Relaxed crystal structures

Rb2CeS3 (C2/m), relaxed in r2SCAN+rVV10:
{"group": "C2/m", "cell": {"a": 7.422, "b": 12.806, "c": 7.971, "beta": 108.27}, "sites": [["Rb", "2a", 0, 0, 0], ["Rb", "2d", 0, 0.5, 0.5], ["Rb", "4g", 0, 0.3488, 0], ["Ce", "4h", 0, 0.1679, 0.5], ["S", "4i", 0.1859, 0, 0.6962], ["S", "8j", 0.2395, 0.1915, 0.2979]]}

Rb7SrCe3GdS12 (P2), relaxed in r2SCAN+rVV10:
{"group": "P2", "cell": {"a": 7.324, "b": 12.69, "c": 7.969, "beta": 107.92}, "sites": [["Rb", "1a", 0, 0, 0], ["Rb", "1a", 0, 0.3364, 0], ["Rb", "1a", 0, 0.6558, 0], ["Rb", "1c", 0.5, 0.493, 0], ["Rb", "1c", 0.5, 0.8431, 0], ["Rb", "1c", 0.5, 0.1492, 0], ["Rb", "1b", 0, 0.4946, 0.5], ["Sr", "1d", 0.5, -0.001, 0.5], ["Gd", "1b", 0, 0.1646, 0.5], ["Ce", "1b", 0, 0.8329, 0.5], ["Ce", "1d", 0.5, 0.6638, 0.5], ["Ce", "1d", 0.5, 0.3255, 0.5], ["S", "2e", 0.209, 0.9936, 0.6934], ["S", "2e", 0.6883, 0.4987, 0.6976], ["S", "2e", 0.2561, 0.174, 0.2999], ["S", "2e", 0.2546, 0.8195, 0.303], ["S", "2e", 0.7444, 0.6881, 0.3008], ["S", "2e", 0.7378, 0.3069, 0.2969]]}

Rb7Ce4GdS12 (P2/m), relaxed in r2SCAN+rVV10:
{"group": "P2/m", "cell": {"a": 7.293, "b": 12.715, "c": 7.992, "beta": 107.97}, "sites": [["Rb", "1a", 0, 0, 0], ["Rb", "1e", 0.5, 0.5, 0], ["Rb", "2i", 0, 0.3355, 0], ["Rb", "2j", 0.5, 0.1538, 0], ["Rb", "1f", 0, 0.5, 0.5], ["Gd", "1g", 0.5, 0, 0.5], ["Ce", "2k", 0, 0.1667, 0.5], ["Ce", "2l", 0.5, 0.3333, 0.5], ["S", "2m", 0.2317, 0, 0.6875], ["S", "2n", 0.6946, 0.5, 0.7037], ["S", "4o", 0.2667, 0.1625, 0.3062], ["S", "4o", 0.747, 0.3086, 0.2956]]}

Rb7Ce4GdS12 (P2/m), relaxed in r2SCANh:
{"group": "P2/m", "cell": {"a": 7.296, "b": 12.869, "c": 8.081, "beta": 108.23}, "sites": [["Rb", "1a", 0, 0, 0], ["Rb", "1e", 0.5, 0.5, 0], ["Rb", "2i", 0, 0.3344, 0], ["Rb", "2j", 0.5, 0.1538, 0], ["Rb", "1f", 0, 0.5, 0.5], ["Gd", "1g", 0.5, 0, 0.5], ["Ce", "2k", 0, 0.1655, 0.5], ["Ce", "2l", 0.5, 0.335, 0.5], ["S", "2m", 0.2283, 0, 0.6838], ["S", "2n", 0.6984, 0.5, 0.7105], ["S", "4o", 0.2591, 0.1585, 0.3093], ["S", "4o", 0.76, 0.302, 0.2972]]}

Rb5Ce2GdS8 (C2/m), relaxed in r2SCAN+rVV10:
{"group": "C2/m", "cell": {"a": 14.666, "b": 25.337, "c": 7.977, "beta": 107.85}, "sites": [["Gd", "2c", 0, 0, 0.5], ["Gd", "4h", 0, 0.3343, 0.5], ["Rb", "2d", 0, 0.5, 0.5], ["Rb", "4f", 0.25, 0.25, 0.5], ["Rb", "4g", 0, 0.2541, 0], ["Rb", "4i", 0.2457, 0, 0.0112], ["Rb", "4g", 0, 0.0778, 0], ["Rb", "4g", 0, 0.4253, 0], ["Rb", "8j", 0.2466, 0.1712, -0.0052], ["Ce", "4h", 0, 0.1677, 0.5], ["Ce", "8j", 0.2509, 0.0843, 0.5013], ["S", "4i", 0.1342, 0, 0.3153], ["S", "4i", 0.6595, 0, 0.3016], ["S", "8j", 0.4053, 0.2522, 0.2998], ["S", "8j", 0.8861, 0.0829, 0.3102], ["S", "8j", 0.3651, 0.0934, 0.2948], ["S", "8j", 0.1243, 0.3472, 0.2937], ["S", "8j", 0.1208, 0.1548, 0.3003]]}

Rb8Ce2GdTaS12 (C2), relaxed in r2SCAN+rVV10:
{"group": "C2", "cell": {"a": 7.282, "b": 12.568, "c": 15.891, "beta": 108.04}, "sites": [["Gd", "2a", 0, 0.1699, 0], ["Ta", "2a", 0, 0.8335, 0], ["Rb", "2a", 0, 0.5013, 0], ["Rb", "2b", 0, 0.4996, 0.5], ["Ce", "2b", 0, 0.1678, 0.5], ["Ce", "2b", 0, 0.8319, 0.5], ["Rb", "4c", -0.0054, 0.0017, 0.2456], ["Rb", "4c", -0.0025, 0.3494, 0.2471], ["Rb", "4c", -0.0051, 0.6506, 0.2452], ["S", "4c", 0.1749, 0.9862, 0.0927], ["S", "4c", 0.7852, 0.8144, 0.0955], ["S", "4c", 0.235, 0.7049, 0.0954], ["S", "4c", 0.1877, 0, 0.6003], ["S", "4c", 0.2378, 0.1909, 0.3963], ["S", "4c", 0.2371, 0.8083, 0.3963]]}

Rb7Ce3EuGdS12 (P2), relaxed in r2SCAN+rVV10:
{"group": "P2", "cell": {"a": 7.284, "b": 12.674, "c": 7.973, "beta": 107.92}, "sites": [["Rb", "1a", 0, 0, 0], ["Rb", "1a", 0, 0.3337, 0], ["Rb", "1a", 0, 0.6592, 0], ["Rb", "1c", 0.5, 0.4955, 0], ["Rb", "1c", 0.5, 0.8444, 0], ["Rb", "1c", 0.5, 0.1506, 0], ["Rb", "1b", 0, 0.4961, 0.5], ["Eu", "1d", 0.5, 0.9995, 0.5], ["Gd", "1b", 0, 0.1648, 0.5], ["Ce", "1b", 0, 0.8338, 0.5], ["Ce", "1d", 0.5, 0.6644, 0.5], ["Ce", "1d", 0.5, 0.3272, 0.5], ["S", "2e", 0.219, 0.9957, 0.6899], ["S", "2e", 0.6908, 0.496, 0.7003], ["S", "2e", 0.2622, 0.168, 0.3037], ["S", "2e", 0.2585, 0.8283, 0.305], ["S", "2e", 0.749, 0.6902, 0.2985], ["S", "2e", 0.7398, 0.3073, 0.2974]]}

Rb7Ce3GdMnS12 (C2), relaxed in r2SCAN+rVV10:
{"group": "C2", "cell": {"a": 7.171, "b": 12.445, "c": 15.881, "beta": 107.31}, "sites": [["Gd", "2a", 0, 0.1685, 0], ["Ce", "2a", 0, 0.8319, 0], ["Mn", "2a", 0, 0.4995, 0], ["Rb", "2b", 0, 0.4999, 0.5], ["Ce", "2b", 0, 0.1669, 0.5], ["Ce", "2b", 0, 0.8334, 0.5], ["Rb", "4c", 0.0124, 0.0012, 0.2442], ["Rb", "4c", -0.0069, 0.3426, 0.2451], ["Rb", "4c", -0.0094, 0.6569, 0.2451], ["S", "4c", 0.2355, 0.9986, 0.0884], ["S", "4c", 0.7306, 0.8356, 0.0943], ["S", "4c", 0.2249, 0.6666, 0.094], ["S", "4c", 0.1861, 0.0001, 0.6035], ["S", "4c", 0.2408, 0.191, 0.3963], ["S", "4c", 0.2404, 0.809, 0.396]]}

Rb5Ce2GdS8 (Cm), relaxed in r2SCAN+rVV10:
{"group": "Cm", "cell": {"a": 14.66, "b": 25.376, "c": 7.968, "beta": 107.94}, "sites": [["Gd", "2a", 0.001, 0, 0.5], ["Gd", "4b", 0.2462, 0.082, 0.5042], ["Ce", "4b", 0.7476, 0.0836, 0.4982], ["Ce", "4b", -0.0013, 0.1656, 0.4983], ["Ce", "4b", -0.007, 0.3349, 0.5005], ["Rb", "2a", 0.4937, 0, 0.5013], ["Rb", "4b", 0.246, 0.2493, 0.4994], ["Rb", "4b", -0.0034, 0.2521, 0.0007], ["Rb", "2a", 0.2427, 0, 0.0141], ["Rb", "2a", 0.7499, 0, 0.9884], ["Rb", "4b", -0.003, 0.0774, 0.0009], ["Rb", "4b", -0.0064, 0.4254, -0.0007], ["Rb", "4b", 0.2416, 0.17, 0.9926], ["Rb", "4b", 0.7504, 0.1713, 0.0058], ["S", "2a", 0.1284, 0, 0.3105], ["S", "2a", 0.8612, 0, 0.6835], ["S", "2a", 0.6553, 0, 0.3022], ["S", "2a", 0.3385, 0, 0.706], ["S", "4b", 0.4021, 0.2509, 0.3026], ["S", "4b", 0.59, 0.2507, 0.697], ["S", "4b", 0.8813, 0.0827, 0.3084], ["S", "4b", 0.1085, 0.0833, 0.6933], ["S", "4b", 0.3661, 0.0954, 0.2953], ["S", "4b", 0.6299, 0.0942, 0.7027], ["S", "4b", 0.1193, 0.347, 0.2979], ["S", "4b", 0.877, 0.3449, 0.7064], ["S", "4b", 0.1138, 0.156, 0.298], ["S", "4b", 0.8747, 0.1546, 0.6969]]}
